Relaxed structures: I41/amd Sn(110) on I4/mcm Ni2B(211)

6 cells of Sn(110) on 3 of Ni2B(211), with [1-13] along [01-1]; the film is strained by +2.8% and −3.5% in the plane and +0.5% along its normal. The learned potential PET-MAD placed the film on the substrate, for up to three pairs of terminations. DFT then relaxed up to 6 Å on each side of the interface, with the rest of the substrate held and the rest of the film rigid, and the same atoms of each slab alone.

The interface (B36Ni72Sn36), relaxed in r2SCAN+rVV10:
144
Lattice="-0.8161 6.4157 0 -12.1913 0 0 0 0 35.84" pbc="T T F"
B -11.313 3.022 6.633
B -7.249 3.022 6.633
B -3.186 3.022 6.633
Ni -9.295 6.128 6.75
Ni -5.231 6.128 6.75
Ni -1.167 6.128 6.75
Ni -10.427 1.215 6.926
Ni -6.363 1.215 6.926
Ni -2.299 1.215 6.926
Ni -9.286 3.356 6.863
Ni -5.222 3.356 6.863
Ni -1.158 3.356 6.863
B -8.346 1.644 7.208
B -4.282 1.644 7.208
B -0.218 1.644 7.208
Ni -11.34 4.943 7.24
Ni -7.277 4.943 7.24
Ni -3.213 4.943 7.24
B -10.333 6.392 8.401
B -6.269 6.392 8.401
B -2.205 6.392 8.401
Ni -11.42 2.978 8.636
Ni -7.356 2.978 8.636
Ni -3.292 2.978 8.636
Ni -11.504 0.314 8.879
Ni -7.441 0.314 8.879
Ni -3.377 0.314 8.879
Ni -9.345 4.588 8.881
Ni -5.281 4.588 8.881
Ni -1.217 4.588 8.881
Ni -9.411 1.928 9.203
Ni -5.347 1.928 9.203
Ni -1.283 1.928 9.203
B -11.379 4.933 9.334
B -7.315 4.933 9.334
B -3.251 4.933 9.334
B -12.489 3.385 10.357
B -8.425 3.385 10.357
B -4.361 3.385 10.357
Ni -10.354 6.353 10.498
Ni -6.29 6.353 10.498
Ni -2.226 6.353 10.498
Ni -11.511 1.579 10.841
Ni -7.448 1.579 10.841
Ni -3.384 1.579 10.841
Ni -10.433 3.708 10.821
Ni -6.37 3.708 10.821
Ni -2.306 3.708 10.821
Ni -12.412 5.339 11.15
Ni -8.348 5.339 11.15
Ni -4.284 5.339 11.15
B -9.485 1.885 11.309
B -5.421 1.885 11.309
B -1.357 1.885 11.309
B -10.568 0.375 12.284
B -6.504 0.375 12.284
B -2.44 0.375 12.284
Ni -8.454 3.336 12.448
Ni -12.532 3.341 12.462
Ni -4.388 3.341 12.457
Ni -8.539 0.682 12.757
Ni -4.471 0.689 12.763
Ni -0.418 0.685 12.761
Ni -10.448 4.974 12.78
Ni -6.368 4.978 12.783
Ni -2.316 4.967 12.801
Ni -10.522 2.323 13.092
Ni -6.445 2.322 13.105
Ni -2.393 2.323 13.119
B -12.448 5.29 13.239
B -8.384 5.283 13.239
B -4.314 5.284 13.253
B -9.486 3.769 14.226
B -5.416 3.779 14.235
B -1.381 3.742 14.278
Ni -10.647 0.343 14.407
Ni -6.566 0.332 14.407
Ni -2.482 0.335 14.414
Ni -8.536 1.952 14.727
Ni -4.485 1.97 14.744
Ni -11.526 4.085 14.734
Ni -7.45 4.092 14.72
Ni -0.454 1.938 14.759
Ni -3.386 4.102 14.782
Ni -9.456 5.718 14.954
Ni -5.369 5.731 14.988
Ni -1.318 5.693 14.985
B -10.53 2.295 15.158
B -6.503 2.278 15.201
B -2.45 2.279 15.275
B -3.514 0.749 16.129
B -11.701 0.676 16.246
B -7.623 0.652 16.25
Ni -9.553 3.76 16.329
Ni -5.485 3.752 16.351
Ni -1.409 3.761 16.438
Ni -5.563 1.04 16.715
Ni -9.622 1.099 16.686
Ni -1.468 1.089 16.85
Ni -7.512 5.326 16.755
Ni -11.581 5.354 16.783
Ni -11.579 2.609 16.853
Ni -7.568 2.558 16.935
Ni -3.485 5.367 16.857
B -5.527 5.637 16.959
B -9.513 5.717 16.96
B -1.374 5.715 16.964
Ni -3.514 2.57 17.057
Sn -3.586 0.494 18.741
Sn -5.792 2.652 18.709
Sn -8.641 4.134 18.774
Sn -2.42 4.149 18.846
Sn -9.985 0.124 18.999
Sn -12.416 2.024 19.072
Sn -6.721 5.747 20.698
Sn -8.124 1.395 20.965
Sn -10.577 3.567 21.013
Sn -0.737 5.639 20.952
Sn -2.193 1.454 21.238
Sn -4.505 3.613 21.156
Sn -7.229 3.517 22.928
Sn -11.013 1.241 22.964
Sn -4.965 1.218 22.98
Sn -9.518 5.576 22.97
Sn -1.111 3.46 23.107
Sn -3.41 5.557 23.094
Sn -6.851 0.272 25.12
Sn -0.755 0.272 25.12
Sn -9.154 2.411 25.12
Sn -3.059 2.411 25.12
Sn -11.458 4.549 25.12
Sn -5.363 4.549 25.12
Sn -9.906 0.278 27.207
Sn -3.81 0.278 27.207
Sn -12.21 2.417 27.207
Sn -6.114 2.417 27.207
Sn -8.418 4.555 27.207
Sn -2.322 4.555 27.207
Sn -8.006 1.335 29.224
Sn -1.91 1.335 29.224
Sn -10.31 3.473 29.224
Sn -4.214 3.473 29.224
Sn -12.614 5.612 29.224
Sn -6.518 5.612 29.224

The strained slab of I41/amd Sn(110) alone (Sn36), relaxed in r2SCAN+rVV10:
36
Lattice="-0.8161 6.4157 0 -12.1913 0 0 0 0 24" pbc="T T F"
Sn -12.122 2.032 6.809
Sn -6.028 2.031 6.81
Sn -8.33 4.17 6.813
Sn -2.235 4.169 6.812
Sn -10.634 6.308 6.81
Sn -4.54 6.308 6.81
Sn -8.241 1.452 8.802
Sn -2.144 1.453 8.801
Sn -10.546 3.59 8.802
Sn -4.45 3.589 8.803
Sn -12.848 5.731 8.802
Sn -6.753 5.73 8.803
Sn -10.987 1.238 10.931
Sn -4.891 1.237 10.932
Sn -7.196 3.376 10.931
Sn -1.099 3.376 10.931
Sn -9.5 5.514 10.931
Sn -3.403 5.514 10.931
Sn -6.885 0.325 13.05
Sn -0.789 0.325 13.05
Sn -9.188 2.463 13.05
Sn -3.093 2.463 13.05
Sn -11.492 4.602 13.05
Sn -5.397 4.602 13.05
Sn -9.94 0.331 15.137
Sn -3.844 0.331 15.137
Sn -12.244 2.469 15.137
Sn -6.148 2.469 15.137
Sn -8.452 4.608 15.137
Sn -2.357 4.608 15.137
Sn -8.04 1.387 17.154
Sn -1.944 1.387 17.154
Sn -10.344 3.526 17.154
Sn -4.248 3.526 17.154
Sn -12.648 5.664 17.154
Sn -6.552 5.664 17.154
